Relaxed point defects in Sr2CdWO6 (P21/c)

Each is one defect in a periodic cell, named by the atoms that it adds and removes. Nearby atoms may have rearranged, and its site needn't be the most stable one. Unless it was free, the lattice is the bulk crystal's, which may come from another functional.

O in place of one Cd atom (Cd7O49Sr16W8, charge +1, atomic moments summing to 0.9 μB), loosely relaxed in r2SCAN:
80
Lattice="-11.4702 0 -0.0024 -5.7317 5.8525 8.1369 5.7317 5.8525 -8.1369" pbc="T T T"
O -5.512 6.064 -7.454
O -6.227 6.137 -6.268
Sr 2.753 5.588 -6.2
Sr -2.803 5.493 -6.112
O -0.41 6.061 -5.921
O -4.686 4.35 -4.686
O -4.145 6.923 -4.467
O 1.051 4.272 -4.437
O 1.612 6.91 -4.366
Cd -2.86 2.964 -4.101
W 0.025 5.868 -4.055
Cd -2.82 8.768 -4.059
Cd -8.612 2.959 -4.049
O -7.227 4.848 -3.971
W -5.6 5.834 -3.96
O -1.575 4.813 -3.824
O -6.665 7.418 -3.828
O -0.962 7.467 -3.65
O -5.183 5.56 -2.235
O 0.453 5.625 -2.204
Sr -8.579 6.206 -2.166
Sr -5.656 2.911 -1.959
Sr -0.106 3.105 -2.041
Sr -2.69 6.112 -1.973
Sr -5.768 9.099 -1.996
O -3.268 2.903 -1.901
O -3.361 8.531 -1.874
O -9.06 8.644 -1.894
Sr -0.053 9.207 -1.869
O -9.175 2.62 -1.81
O -7.5 4.499 -0.602
O -7.025 7.603 -0.481
O -7.545 10.309 -0.35
O -1.901 10.322 -0.379
O -7.322 1.68 -0.274
O -1.419 1.886 -0.324
O -1.843 4.563 -0.253
O -1.298 7.687 -0.292
W -8.528 3.121 -0.101
W -2.87 2.958 0.011
Cd -11.431 5.857 -0.002
Cd -5.69 5.884 0.027
W -8.586 8.703 -0.009
W -2.872 8.782 -0.022
Cd -5.749 11.675 0.022
O -4 1.395 0.303
O -10.2 3.882 0.255
O -4.531 3.991 0.252
O -9.539 7.043 0.302
O -10.121 9.679 0.311
O -4.47 9.832 0.279
O -3.904 7.161 0.367
O -10.173 1.05 0.694
O -8.199 3.095 1.759
O -8.059 8.799 1.829
O -2.498 3.088 1.884
O -2.469 8.911 1.858
Sr -2.925 5.641 2.044
Sr -11.5 8.502 1.982
Sr -5.608 8.463 2.032
Sr -5.643 2.727 2.101
Sr -11.505 2.871 2.126
Sr -8.61 5.733 2.207
O -11.903 5.925 2.221
O -6.202 5.948 2.191
O -4.639 4.317 3.721
O -4.208 6.989 3.724
O -10.005 7.084 3.736
O -10.336 4.358 3.776
Cd -14.34 2.94 4.078
W -11.463 5.887 4.099
W -5.715 5.866 4.099
O -12.949 4.719 4.433
O -7.275 4.745 4.383
O -12.596 7.416 4.428
O -6.832 7.426 4.381
O -5.316 5.786 5.907
O -10.982 5.861 5.953
Sr -14.355 6.005 6.103
Sr -8.42 6.156 6.16

O in place of one Cd atom (Cd7O49Sr16W8, charge -1, atomic moments summing to 0.9 μB), loosely relaxed in r2SCAN:
80
Lattice="-11.4702 0 -0.0024 -5.7317 5.8525 8.1369 5.7317 5.8525 -8.1369" pbc="T T T"
O -5.6 5.687 -6.921
Sr -3.007 5.534 -6.238
Sr 2.617 5.568 -6.209
O -0.482 6.02 -5.955
O -6.456 5.992 -5.892
O -4.709 4.34 -4.573
O -4.266 6.959 -4.568
O 1.036 4.283 -4.46
O 1.542 6.919 -4.403
W -0.04 5.864 -4.098
Cd 2.866 8.765 -4.076
W -5.646 5.851 -3.872
O -1.6 4.781 -3.833
O -7.186 4.749 -3.679
O -6.757 7.369 -3.672
O -1.031 7.456 -3.673
O 0.371 5.639 -2.224
O -5.058 5.673 -2.165
Sr -5.765 3.123 -1.98
Sr 0.012 3.103 -2.049
Sr -8.639 6.042 -2.041
Sr -2.628 6.103 -1.979
Sr -5.812 9.079 -2.028
O -9.013 2.839 -1.896
O -3.31 2.891 -1.872
O -3.422 8.479 -1.883
O -9.064 8.558 -1.924
Sr -0.052 9.215 -1.895
O -7.46 4.496 -0.452
O -1.98 10.312 -0.489
O -7.014 7.645 -0.414
O -7.577 10.329 -0.423
O -6.986 1.851 -0.314
O -1.325 1.93 -0.335
O -1.824 4.57 -0.263
O -1.319 7.7 -0.318
W -8.596 8.71 -0.055
W -8.558 2.949 -0.006
W -2.839 2.949 0.004
Cd -11.447 5.857 0.019
Cd -5.723 5.853 0.043
W -2.9 8.774 -0.036
O -10.161 9.668 0.213
O -9.524 1.399 0.307
O -3.936 1.376 0.308
O -10.111 4.039 0.29
O -9.56 7.063 0.299
O -4.499 9.834 0.301
O -4.415 4.04 0.356
O -3.928 7.187 0.429
O -8.135 8.869 1.805
O -2.407 8.985 1.831
Sr -11.396 2.599 1.857
O -2.397 3.036 1.882
O -8.097 3.152 1.851
Sr -5.677 2.688 2.016
Sr -2.934 5.58 2.049
Sr -11.449 8.523 1.978
Sr -5.687 8.491 2.028
Sr -8.642 5.613 2.081
O -11.969 6.043 2.215
O -6.233 6.02 2.209
O -10.45 4.276 3.618
O -4.677 4.303 3.662
O -9.946 6.992 3.71
O -4.199 6.99 3.711
Cd -14.307 8.796 4.034
Cd -8.614 8.796 4.032
Cd -8.615 2.931 4.074
W -11.471 5.854 4.065
W -5.727 5.861 4.082
O -13.014 4.772 4.437
O -7.297 4.773 4.399
O -6.804 7.462 4.412
O -12.523 7.422 4.473
O -10.905 5.71 5.894
O -5.279 5.781 5.878
Sr -14.359 6.144 6.134
Sr -8.42 6.214 6.129
Cd -11.497 5.842 8.086

O in place of one Cd atom (Cd7O49Sr16W8, charge -3, atomic moments summing to 0.9 μB), loosely relaxed in r2SCAN:
80
Lattice="-11.4702 0 -0.0024 -5.7317 5.8525 8.1369 5.7317 5.8525 -8.1369" pbc="T T T"
Sr 2.839 5.564 -6.178
Sr -2.959 5.574 -6.131
O -6.202 5.89 -5.889
O -0.519 6.063 -5.905
O 1.051 4.334 -4.475
O 1.572 6.971 -4.452
O -4.202 7.019 -4.438
O -4.548 4.382 -4.348
W -5.73 5.907 -4.084
W 0.005 5.92 -4.065
Cd -2.847 2.939 -4.05
Cd 2.781 2.905 -4.02
O -7.213 4.665 -3.783
O -1.527 4.797 -3.728
O -6.814 7.442 -3.734
O -1.018 7.494 -3.651
O 0.501 5.735 -2.218
O -5.33 5.756 -2.201
Sr -8.502 6.111 -2.148
Sr -2.875 6.105 -2.067
Sr -5.791 3.216 -1.981
Sr -0.076 3.262 -1.97
Sr -5.895 9.118 -2.047
O -9.018 8.64 -1.928
O -3.508 8.603 -1.895
Sr -0.082 9.199 -1.86
O -9.151 2.719 -1.839
O -3.339 2.854 -1.832
O -7.493 4.434 -0.527
O -1.566 7.549 -0.462
O -1.816 4.592 -0.357
O -1.894 10.265 -0.394
O -7.044 1.838 -0.316
O -1.34 1.939 -0.283
O -6.93 7.841 -0.313
O -7.434 10.309 -0.335
Cd -5.732 0.039 -0.018
W -8.617 2.963 0.012
W -2.842 3.021 0.017
Cd -5.863 5.902 0.013
Cd -11.303 6.126 0.028
W -8.68 8.69 -0.017
W -2.953 8.76 -0.047
O -9.745 10.347 0.043
O -9.08 6.758 0.113
O -10.159 4.055 0.309
O -4.429 4.098 0.342
O -10.617 8.428 0.258
O -4.45 9.934 0.325
O -3.916 1.417 0.41
O -4.079 7.242 0.42
O -9.57 1.436 0.486
O -8.289 8.87 1.844
O -2.492 8.872 1.845
Sr -11.422 2.509 1.851
O -8.074 3.214 1.857
O -2.376 3.184 1.883
Sr -5.769 8.578 1.939
Sr -5.678 2.699 1.99
Sr -2.903 5.72 1.985
Sr -8.716 5.607 2.152
O -6.334 6.076 2.208
O -11.945 6.164 2.212
Sr -11.601 8.783 2.357
O -10.542 4.303 3.609
O -4.734 4.336 3.613
O -4.256 6.999 3.649
O -9.955 7.02 3.764
Cd -2.899 3.014 4.041
Cd -8.625 2.983 4.076
W -11.498 5.906 4.085
W -5.762 5.899 4.053
O -7.373 4.832 4.385
O -13.083 4.89 4.451
O -12.519 7.514 4.467
O -6.794 7.513 4.474
O -10.906 5.749 5.895
O -5.354 5.756 5.853
Sr -8.389 6.195 6.217
Sr -14.464 6.019 6.356

O in place of one W atom (Cd8O49Sr16W7, charge +2, atomic moments summing to 3.5 μB), loosely relaxed in r2SCAN:
80
Lattice="-11.4702 0 -0.0024 -5.7317 5.8525 8.1369 5.7317 5.8525 -8.1369" pbc="T T T"
Sr -2.925 5.601 -6.082
Sr 2.785 5.599 -6.121
O -6.095 5.599 -5.863
O -0.44 5.911 -5.919
O 1.146 4.288 -4.446
O -5.896 5.309 -4.448
O 1.525 6.985 -4.422
O -3.99 7.085 -4.359
O -4.839 4.292 -4.349
W 0.028 5.834 -4.05
O -7.155 4.702 -3.943
O -6.947 7.652 -3.822
O -1.509 4.714 -3.721
O -1.057 7.391 -3.704
O 0.567 5.702 -2.227
Sr -2.936 6.087 -2.109
Sr -8.357 6.18 -2.132
Sr -0.031 3.191 -1.964
Sr -5.79 3.277 -1.985
O -5.453 5.954 -1.999
Sr -5.706 8.856 -2.032
Sr -0.045 8.99 -2.012
O -9.032 2.781 -1.88
O -3.342 2.78 -1.885
O -9.029 8.643 -1.868
O -3.236 8.685 -1.868
O -1.818 4.488 -0.42
O -7.057 1.838 -0.3
O -1.329 1.785 -0.267
O -7.602 4.514 -0.347
O -1.316 7.663 -0.28
O -7.555 10.35 -0.302
O -1.776 10.363 -0.289
O -7.055 7.706 -0.232
W -8.621 2.923 0.007
W -2.858 2.934 -0.012
Cd 0.02 5.831 -0.038
W -8.618 8.787 0.003
W -2.845 8.774 0.012
Cd -5.742 11.688 -0.015
Cd -5.786 5.845 0.154
O -3.94 1.362 0.346
O -10.193 3.951 0.337
O -4.424 4.04 0.277
O -3.959 7.218 0.308
O -10.163 9.882 0.279
O -4.374 9.892 0.317
O -9.664 1.324 0.369
O -9.675 7.22 0.357
O -2.424 3.089 1.835
O -8.141 3.066 1.876
O -8.238 8.946 1.919
O -2.425 8.857 1.884
Sr -5.68 2.606 1.964
Sr -8.731 5.609 2.015
Sr -2.87 5.631 1.979
Sr -11.421 8.514 1.955
Sr -5.724 8.59 2.007
Sr -11.405 2.531 2.158
O -11.881 6.027 2.194
O -6.32 6.062 2.255
O -4.759 4.263 3.592
O -10.411 4.294 3.676
O -4.196 6.922 3.669
O -9.93 6.971 3.801
Cd -2.988 3.036 4.043
Cd -8.508 3.02 4.08
W -11.472 5.845 4.055
W -5.728 5.864 4.073
Cd -8.515 8.706 4.102
Cd -2.895 8.68 4.055
O -13.076 4.797 4.281
O -7.284 4.782 4.47
O -12.509 7.433 4.48
O -6.735 7.42 4.551
O -11.063 5.6 5.911
O -5.151 5.634 5.883
Sr -14.208 6.089 6.134
Sr -8.605 6.073 6.152
Cd -5.688 5.853 8.022

O in place of one W atom (Cd8O49Sr16W7, charge -2, atomic moments summing to 1.8 μB), loosely relaxed in r2SCAN:
80
Lattice="-11.4702 0 -0.0024 -5.7317 5.8525 8.1369 5.7317 5.8525 -8.1369" pbc="T T T"
Cd -0.019 5.86 -8.087
O -6.1 5.759 -6.22
Sr -3.123 5.432 -6
Sr 2.977 5.577 -6.047
O -0.579 6.002 -5.903
O 1.074 4.296 -4.547
O -3.869 7.109 -4.486
O 1.586 6.951 -4.449
O -4.343 4.232 -4.079
W 0.02 5.856 -4.081
O -7.415 4.512 -3.885
O -1.433 4.705 -3.667
O -0.99 7.429 -3.666
O -6.805 7.487 -3.721
O -5.909 6.345 -3.583
Sr -3.045 6.042 -2.303
Sr -5.798 3.404 -2.175
O 0.587 5.702 -2.242
Sr -8.448 6.107 -2.177
O -5.586 6.196 -2.19
Sr -5.816 9.04 -1.986
Sr 0 8.959 -1.962
O -9.099 2.742 -1.858
Sr -0.047 3.263 -1.942
O -3.431 8.593 -1.915
O -8.954 8.657 -1.927
O -3.406 2.687 -1.781
O -7.556 4.528 -0.478
O -1.447 7.551 -0.467
O -1.822 10.227 -0.456
O -1.322 1.846 -0.353
O -6.978 1.906 -0.353
O -1.835 4.511 -0.427
O -6.981 7.703 -0.251
O -7.585 10.331 -0.312
W -2.897 8.705 -0.077
W -8.58 2.923 -0.003
W -2.847 2.926 0.006
Cd -0.005 5.889 -0.028
W -8.604 8.707 -0.003
O -9.541 7.05 0.129
Cd -5.826 5.803 0.165
O -4.438 9.867 0.233
O -10.173 3.953 0.336
O -4.409 4.064 0.33
O -4.035 7.162 0.325
O -10.204 9.674 0.292
O -9.496 1.309 0.383
O -3.893 1.345 0.473
O -8.057 3.217 1.821
O -2.501 8.796 1.795
O -2.342 3.108 1.863
Sr -2.798 5.677 1.94
O -8.18 8.775 1.861
Sr -5.66 2.602 1.952
Sr -8.82 5.629 1.982
Sr -5.679 8.544 1.951
Sr -11.355 2.321 2.132
O -11.814 6.194 2.192
O -6.403 6.068 2.313
Sr -11.567 9.161 2.396
O -10.512 4.25 3.649
O -4.779 4.272 3.58
O -4.214 6.907 3.641
O -9.812 6.809 3.922
Cd -2.961 3.028 4.01
W -11.46 5.875 4.034
Cd -8.519 3.04 4.059
W -5.752 5.841 4.095
Cd -8.497 8.666 4.132
Cd -2.988 8.678 4.062
O -13.078 4.821 4.265
O -12.497 7.456 4.466
O -7.268 4.762 4.562
O -6.72 7.413 4.627
O -5.091 5.621 5.907
O -11.129 5.652 5.942
Sr -14.131 6.114 6.133
Sr -8.675 6.061 6.188
Cd -5.693 5.827 7.998

O in place of one W atom (Cd8O49Sr16W7, charge -4), loosely relaxed in r2SCAN:
80
Lattice="-11.4702 0 -0.0024 -5.7317 5.8525 8.1369 5.7317 5.8525 -8.1369" pbc="T T T"
O -5.9 6.119 -6.396
Sr -3.383 5.612 -5.951
Sr 3.281 5.809 -6.034
O -0.676 5.901 -5.892
O 1.505 6.871 -4.638
O -6.076 4.77 -4.533
O 1.002 4.199 -4.427
O -4.005 7.173 -4.252
O -4.758 4.092 -4.128
W 0.016 5.835 -4.091
O -7.131 7.579 -3.899
O -7.226 4.506 -3.667
O -0.88 7.447 -3.65
O -1.525 4.718 -3.635
O 0.65 5.722 -2.254
Sr -3.19 5.971 -2.255
Sr -5.598 8.445 -2.32
Sr -8.207 6.224 -2.171
Sr 0.016 3.299 -2.005
O -9.017 2.805 -1.9
O -3.446 2.85 -1.904
Sr -5.821 3.444 -1.946
O -5.512 5.95 -1.856
Sr -0.133 8.993 -1.883
O -3.173 8.505 -1.761
O -9.155 8.637 -1.83
O -1.396 1.847 -0.59
O -1.847 4.554 -0.446
O -1.848 10.383 -0.448
O -6.933 1.934 -0.319
O -7.681 4.585 -0.347
O -7.038 7.866 -0.252
O -7.716 10.453 -0.276
W -2.845 2.936 -0.053
Cd 0.043 5.859 -0.077
O -1.266 7.702 -0.082
W -8.597 2.944 0.005
W -8.659 8.832 -0.008
W -2.855 8.814 0.082
Cd -5.785 11.643 0.061
O -9.438 1.277 0.225
Cd -5.768 5.891 0.211
O -3.88 1.316 0.334
O -10.283 9.785 0.304
O -4.402 9.897 0.33
O -10.237 3.883 0.356
O -4.41 4.001 0.358
O -9.614 7.17 0.393
O -3.913 7.307 0.613
O -2.315 3.064 1.746
O -8.07 3.137 1.829
Sr -5.668 2.518 1.919
Sr -2.781 5.565 1.945
O -8.283 8.972 1.933
O -2.296 9.128 1.907
Sr -8.814 5.551 2.03
Sr -5.792 8.651 1.975
Sr -11.383 8.503 2.097
O -11.79 5.986 2.2
O -6.416 6.129 2.279
Sr -11.381 2.462 2.357
O -4.775 4.263 3.45
O -4.163 6.882 3.617
O -10.384 4.289 3.8
O -9.854 6.884 3.858
Cd -3.028 3.014 4.037
W -5.711 5.847 4.045
Cd -2.918 8.699 3.998
Cd -8.43 2.943 4.085
W -11.486 5.82 4.112
Cd -8.507 8.686 4.111
O -13.13 4.889 4.225
O -7.246 4.78 4.522
O -12.437 7.464 4.452
O -6.653 7.426 4.583
O -5.019 5.56 5.816
O -11.163 5.582 5.975
Sr -8.703 6.098 6.136
Sr -14.106 6.194 6.131
Cd -5.674 5.928 7.855

O in place of one W atom (Cd8O49Sr16W7, charge +1, atomic moments summing to 2.6 μB), loosely relaxed in r2SCAN:
80
Lattice="-11.4702 0 -0.0024 -5.7317 5.8525 8.1369 5.7317 5.8525 -8.1369" pbc="T T T"
Sr -2.928 5.604 -6.078
Sr 2.783 5.591 -6.113
O -6.096 5.586 -5.867
O -0.461 5.931 -5.916
O 1.135 4.293 -4.446
O -5.897 5.303 -4.449
O 1.528 6.99 -4.438
O -4.006 7.09 -4.359
O -4.838 4.287 -4.345
W 0.029 5.845 -4.052
O -7.159 4.694 -3.938
O -6.96 7.637 -3.82
O -1.505 4.719 -3.712
O -1.051 7.395 -3.68
O 0.58 5.712 -2.226
Sr -2.936 6.102 -2.118
Sr -8.355 6.189 -2.138
Sr -5.705 8.863 -2.062
Sr -0.034 3.207 -1.97
Sr -5.789 3.269 -1.993
O -5.454 5.956 -1.994
Sr -0.049 8.996 -2.01
O -9.049 2.769 -1.87
O -3.344 2.782 -1.883
O -9.036 8.643 -1.862
O -3.247 8.684 -1.855
O -7.61 4.516 -0.362
O -1.821 4.493 -0.43
O -7.053 1.841 -0.309
O -1.329 1.786 -0.285
O -1.306 7.666 -0.283
O -7.572 10.365 -0.297
O -1.781 10.371 -0.303
O -7.043 7.721 -0.238
W -8.622 2.921 0.005
W -2.861 2.932 -0.012
Cd 0.022 5.831 -0.035
W -8.619 8.788 0.006
W -2.844 8.774 0.012
Cd -5.744 11.682 -0.007
Cd -5.788 5.848 0.154
O -10.199 3.95 0.341
O -4.429 4.038 0.28
O -3.951 7.213 0.322
O -10.175 9.874 0.282
O -4.372 9.896 0.336
O -9.667 1.32 0.378
O -3.935 1.361 0.352
O -9.664 7.217 0.369
O -2.401 3.099 1.826
O -8.135 3.062 1.864
O -2.414 8.864 1.874
O -8.229 8.954 1.916
Sr -5.682 2.604 1.964
Sr -8.746 5.592 2.031
Sr -2.851 5.629 1.983
Sr -11.425 8.501 1.966
Sr -5.721 8.592 2.016
Sr -11.402 2.533 2.174
O -11.877 6.031 2.194
O -6.332 6.059 2.25
O -4.756 4.258 3.583
O -10.416 4.284 3.677
O -4.198 6.917 3.651
O -9.917 6.954 3.808
Cd -2.982 3.034 4.04
Cd -8.507 3.014 4.076
W -11.475 5.844 4.068
W -5.727 5.857 4.069
Cd -8.511 8.7 4.099
Cd -2.897 8.676 4.052
O -13.08 4.797 4.284
O -7.28 4.782 4.472
O -12.501 7.43 4.482
O -6.72 7.422 4.549
O -11.067 5.597 5.924
O -5.136 5.632 5.873
Sr -14.19 6.096 6.125
Sr -8.618 6.069 6.14
Cd -5.687 5.855 8.012

O in place of one W atom (Cd8O49Sr16W7, charge -1, atomic moments summing to 2.7 μB), loosely relaxed in r2SCAN:
80
Lattice="-11.4702 0 -0.0024 -5.7317 5.8525 8.1369 5.7317 5.8525 -8.1369" pbc="T T T"
Cd -0.021 5.86 -8.093
O -6.028 5.681 -6.16
Sr -3.091 5.461 -6.026
Sr 2.966 5.56 -6.03
O -0.57 5.996 -5.907
O 1.067 4.292 -4.532
O -3.895 7.104 -4.479
O 1.571 6.946 -4.449
O -4.41 4.196 -4.174
W 0.012 5.848 -4.082
O -7.413 4.521 -3.882
O -1.474 4.701 -3.69
O -1.011 7.419 -3.668
O -6.786 7.479 -3.709
O -5.89 6.344 -3.566
Sr -2.987 6.093 -2.255
Sr -5.817 3.381 -2.165
O 0.554 5.695 -2.242
Sr -8.47 6.103 -2.161
O -5.543 6.192 -2.184
Sr -5.801 9.038 -1.977
Sr -0.007 8.963 -1.976
O -9.098 2.756 -1.861
Sr -0.058 3.242 -1.939
O -8.962 8.644 -1.928
O -3.385 8.657 -1.906
O -3.367 2.718 -1.812
O -7.559 4.525 -0.466
O -1.826 4.496 -0.42
O -1.428 7.583 -0.437
O -1.798 10.274 -0.379
O -1.313 1.806 -0.303
O -7 1.893 -0.347
O -6.995 7.705 -0.25
O -7.581 10.33 -0.322
W -2.897 8.726 -0.058
W -8.589 2.928 -0.006
W -2.854 2.924 0.014
Cd -0.009 5.88 -0.022
W -8.605 8.716 -0.012
Cd -5.821 5.808 0.155
O -9.565 7.076 0.157
O -4.436 9.871 0.249
O -10.174 3.964 0.338
O -4.403 4.055 0.322
O -4.016 7.172 0.301
O -10.207 9.712 0.257
O -9.544 1.313 0.371
O -3.898 1.351 0.45
O -8.074 3.194 1.821
O -2.507 8.799 1.814
O -2.342 3.103 1.863
O -8.208 8.803 1.864
Sr -5.673 2.605 1.958
Sr -8.806 5.633 1.992
Sr -2.814 5.674 1.955
Sr -5.695 8.549 1.964
Sr -11.341 2.385 2.134
O -11.837 6.195 2.197
O -6.387 6.069 2.296
Sr -11.555 8.943 2.283
O -10.483 4.28 3.638
O -4.767 4.275 3.574
O -4.213 6.911 3.646
O -9.841 6.871 3.9
Cd -2.96 3.017 4.015
W -11.465 5.872 4.046
Cd -8.517 3.035 4.051
W -5.748 5.839 4.084
Cd -8.487 8.672 4.123
Cd -2.986 8.678 4.067
O -13.064 4.805 4.271
O -7.265 4.762 4.54
O -12.512 7.449 4.47
O -6.727 7.413 4.607
O -5.105 5.629 5.898
O -11.108 5.657 5.939
Sr -14.149 6.113 6.125
Sr -8.653 6.058 6.177
Cd -5.678 5.824 8.003

O in place of one W atom (Cd8O49Sr16W7, charge -3, atomic moments summing to 0.9 μB), loosely relaxed in r2SCAN:
80
Lattice="-11.4702 0 -0.0024 -5.7317 5.8525 8.1369 5.7317 5.8525 -8.1369" pbc="T T T"
Cd -0.023 5.859 -8.074
O -6.06 5.769 -6.242
Sr 3.018 5.575 -5.975
Sr -3.174 5.434 -5.936
O -0.618 6.021 -5.901
O 1.011 4.295 -4.574
O 1.58 6.951 -4.453
O -3.852 7.143 -4.474
O -4.343 4.198 -4.075
W 0.006 5.854 -4.085
O -7.477 4.512 -3.868
O -6.805 7.471 -3.763
O -0.966 7.448 -3.658
O -1.456 4.733 -3.639
O -5.879 6.346 -3.609
Sr -3.068 6.073 -2.328
Sr -5.835 3.454 -2.231
O 0.596 5.694 -2.244
Sr -8.434 6.086 -2.214
O -5.593 6.21 -2.2
Sr -5.824 9.026 -2.013
Sr 0.012 8.959 -1.958
Sr -0.056 3.281 -1.938
O -8.947 8.65 -1.936
O -3.444 8.615 -1.911
O -9.143 2.691 -1.824
O -3.443 2.661 -1.749
O -7.557 4.525 -0.505
O -1.455 7.545 -0.484
O -1.809 10.224 -0.464
O -1.323 1.849 -0.358
O -6.966 1.909 -0.37
O -1.844 4.509 -0.425
O -6.975 7.694 -0.266
O -7.581 10.323 -0.333
W -2.897 8.714 -0.08
W -8.575 2.916 -0.004
W -2.852 2.918 0.012
Cd -0.002 5.895 -0.039
W -8.598 8.707 0.001
O -9.526 7.04 0.121
Cd -5.833 5.792 0.158
O -4.439 9.874 0.232
O -10.171 3.954 0.344
O -4.038 7.158 0.319
O -10.207 9.647 0.295
O -9.465 1.305 0.433
O -4.403 4.071 0.357
O -3.887 1.335 0.509
O -8.023 3.255 1.802
O -8.155 8.78 1.846
O -2.508 8.794 1.779
O -2.329 3.099 1.872
Sr -2.79 5.674 1.931
Sr -5.664 8.53 1.931
Sr -5.658 2.595 1.959
Sr -8.829 5.619 1.969
Sr -11.317 2.316 2.144
O -11.804 6.198 2.185
O -6.409 6.068 2.316
Sr -11.601 9.205 2.449
O -10.521 4.244 3.64
O -4.785 4.273 3.584
O -4.21 6.909 3.631
O -9.787 6.767 3.932
Cd -2.962 3.025 4.007
Cd -8.502 3.053 4.049
W -11.455 5.874 4.033
W -5.749 5.847 4.095
Cd -8.504 8.656 4.14
Cd -3.011 8.699 4.084
O -13.085 4.823 4.255
O -12.474 7.443 4.47
O -7.257 4.773 4.583
O -6.713 7.422 4.632
O -11.134 5.629 5.946
O -5.069 5.626 5.905
Sr -14.107 6.119 6.127
Sr -8.692 6.048 6.202
Cd -5.674 5.836 7.984

O in place of one W atom (Cd8O49Sr16W7, charge -5, atomic moments summing to 0.9 μB), loosely relaxed in r2SCAN:
80
Lattice="-11.4702 0 -0.0024 -5.7317 5.8525 8.1369 5.7317 5.8525 -8.1369" pbc="T T T"
Cd -0.036 5.81 -8.064
O -5.884 5.774 -6.279
Sr -3.314 5.547 -5.881
O -0.677 5.972 -5.874
Sr 3.223 5.81 -5.837
O 1.435 6.995 -4.564
O 1.021 4.255 -4.513
O -6.544 4.721 -4.288
O -4.039 7.227 -4.292
O -4.303 4.124 -4.151
W 0.02 5.832 -4.078
O -7.178 7.498 -4.037
O -7.764 4.559 -3.558
O -1.431 4.665 -3.6
O -1.012 7.36 -3.547
Sr -5.592 8.343 -2.492
Sr -3.164 5.933 -2.381
Sr -5.761 3.544 -2.178
O 0.702 5.72 -2.248
Sr -8.272 6.362 -2.082
O -9.117 2.651 -1.861
Sr -0.018 3.302 -1.942
O -5.492 5.951 -1.874
O -9.02 8.836 -1.879
Sr -0.044 8.954 -1.915
O -3.42 2.703 -1.8
O -3.234 8.523 -1.787
O -1.84 4.544 -0.484
O -1.758 10.323 -0.496
O -1.32 1.833 -0.407
O -6.954 1.941 -0.367
O -7.693 4.572 -0.42
O -6.928 7.967 -0.356
Cd -11.398 5.907 -0.086
O -1.281 7.688 -0.124
O -7.726 10.551 -0.121
W -8.584 2.939 -0.028
W -2.844 2.938 -0.007
W -2.839 8.815 0.037
W -8.577 8.852 0.003
Cd -5.771 5.878 0.185
O -9.465 7.124 0.181
O -10.219 3.936 0.339
O -10.25 9.713 0.268
O -4.336 9.976 0.301
O -9.516 1.326 0.392
O -4.383 4.026 0.393
O -3.864 1.332 0.467
O -3.938 7.327 0.57
O -8.044 3.192 1.807
O -2.268 3.168 1.778
Sr -5.674 2.544 1.909
Sr -2.678 5.662 1.865
Sr -5.7 8.625 1.913
O -8.181 8.814 1.876
O -2.367 9.085 1.898
Sr -8.861 5.571 1.983
Sr -11.366 2.308 2.208
O -11.699 6.173 2.178
Sr -11.422 8.849 2.243
O -6.44 6.092 2.262
O -4.841 4.213 3.541
O -4.209 6.833 3.538
O -10.554 4.231 3.686
Cd -8.432 2.964 4.047
Cd -2.964 3.084 4.001
W -5.748 5.816 4.047
O -9.779 6.758 3.97
Cd -3 8.572 3.998
O -13.182 5.006 4.135
W -11.469 5.85 4.079
Cd -8.438 8.616 4.125
O -12.409 7.53 4.428
O -7.303 4.786 4.524
O -6.652 7.407 4.618
O -5.05 5.599 5.83
O -11.224 5.572 5.954
Sr -8.735 6.049 6.228
Sr -14.09 6.104 6.154
Cd -5.65 5.872 7.923

Sr in place of one O atom (Cd8O47Sr17W8, charge +2), loosely relaxed in r2SCAN:
80
Lattice="-11.4702 0 -0.0024 -5.7317 5.8525 8.1369 5.7317 5.8525 -8.1369" pbc="T T T"
Cd 5.705 5.852 -8.115
Sr -2.924 5.649 -6.126
Sr 2.73 5.623 -6.019
O -6.252 5.968 -5.885
O -0.45 6.118 -5.948
O -4.825 4.191 -4.392
O -4.173 6.867 -4.374
O 0.867 4.215 -4.322
W -5.713 5.804 -4.104
W -0.231 5.889 -4.092
Cd -2.938 8.769 -4.056
O -1.806 4.855 -3.972
O 1.512 6.776 -4.036
Cd 2.841 8.679 -4.036
O -1.072 7.554 -3.804
O -6.649 7.544 -3.747
O -7.381 4.865 -3.641
Sr -9.464 4.878 -2.321
O -0.175 5.644 -2.178
Sr -0.393 2.925 -2.126
O -5.323 5.744 -2.15
Sr -5.708 3.143 -2.045
Sr 0.05 8.931 -1.985
Sr -5.642 9.209 -2.028
O -3.2 2.727 -1.871
Sr -2.719 6.108 -1.908
O -9.293 2.602 -1.808
Sr -7.63 6.689 -1.78
O -3.3 8.6 -1.829
O -8.848 8.863 -1.835
O -7.785 4.493 -0.496
O -1.759 10.354 -0.439
O -7.11 1.829 -0.326
O -1.347 1.8 -0.212
O -1.985 4.48 -0.164
O -1.252 7.725 -0.245
O -7.611 10.593 -0.247
O -6.785 8.017 -0.148
W -8.59 2.824 0.004
W -2.925 2.846 0.049
W -2.773 8.798 0.014
Cd -5.701 11.673 0.006
Cd -5.473 5.845 0.082
W -8.544 8.938 0.083
O -4.575 3.847 0.224
Cd -11.212 5.16 0.203
O -9.397 7.251 0.195
O -10.15 9.919 0.348
O -4.35 9.894 0.345
O -3.96 1.274 0.352
O -9.826 1.505 0.533
O -3.786 7.205 0.476
O -8.274 3.201 1.811
O -2.56 2.944 1.925
Sr -11.405 8.427 1.897
O -8.146 8.995 1.91
O -2.315 9.068 1.877
Sr -5.641 8.488 2.03
Sr -5.764 2.783 2.089
Sr -2.86 5.51 2.083
Sr -8.582 5.707 2.072
Sr -11.532 2.633 2.165
O -6.14 5.823 2.15
O -11.944 6.031 2.198
O -10.403 4.312 3.715
O -4.216 6.896 3.716
O -9.968 6.991 3.691
O -4.663 4.22 3.787
Cd -2.832 8.614 3.934
W -11.482 5.868 4.039
Cd -8.683 8.77 4.045
W -5.752 5.774 4.059
O -12.998 4.736 4.306
O -7.287 4.694 4.334
O -6.879 7.331 4.255
O -12.567 7.41 4.498
O -11.01 5.778 5.916
O -5.356 5.752 5.917
Sr -14.332 5.977 5.992
Sr -8.566 6.025 6.078
